Relaxed crystal structures

Pt3Cu (Cmmm), relaxed in r2SCAN:
{"group": "Cmmm", "cell": {"a": 5.44, "b": 7.757, "c": 2.743}, "sites": [["Pt", "2a", 0, 0, 0], ["Pt", "4f", 0.25, 0.25, 0.5], ["Cu", "2b", 0.5, 0, 0]]}

RuPt3 (P4/nmm), relaxed in r2SCAN:
{"group": "P4/nmm", "origin": 2, "cell": {"a": 2.736, "c": 15.861}, "sites": [["Ru", "2c", 0.25, 0.25, 0.0548], ["Pt", "2c", 0.25, 0.25, 0.3085], ["Pt", "2c", 0.25, 0.25, 0.5635], ["Pt", "2c", 0.25, 0.25, 0.8212]]}

RuPt3 (P4/mmm), relaxed in r2SCAN:
{"group": "P4/mmm", "cell": {"a": 2.749, "c": 7.849}, "sites": [["Ru", "1a", 0, 0, 0], ["Pt", "2h", 0.5, 0.5, 0.2374], ["Pt", "1b", 0, 0, 0.5]]}

Pt3Au (R-3m), relaxed in r2SCAN:
{"group": "R-3m", "cell": {"a": 2.796, "c": 27.986}, "sites": [["Pt", "3a", 0, 0, 0], ["Pt", "6c", 0, 0, 0.2517], ["Au", "3b", 0, 0, 0.5]]}

Pt3Au (Pm-3m), relaxed in r2SCAN:
{"group": "Pm-3m", "cell": {"a": 3.982}, "sites": [["Au", "1a", 0, 0, 0], ["Pt", "3c", 0, 0.5, 0.5]]}

AcPt3 (P63/mmc), relaxed in r2SCAN:
{"group": "P6_3/mmc", "cell": {"a": 5.551, "c": 18.115}, "sites": [["Ac", "2c", "1/3", "2/3", 0.25], ["Ac", "4f", "1/3", "2/3", 0.0414], ["Pt", "2a", 0, 0, 0], ["Pt", "2b", 0, 0, 0.25], ["Pt", "2d", "1/3", "2/3", 0.75], ["Pt", "12k", 0.1678, 0.3356, 0.6257]]}

AcPt3 (Pm-3m), relaxed in r2SCAN:
{"group": "Pm-3m", "cell": {"a": 4.299}, "sites": [["Ac", "1a", 0, 0, 0], ["Pt", "3c", 0, 0.5, 0.5]]}
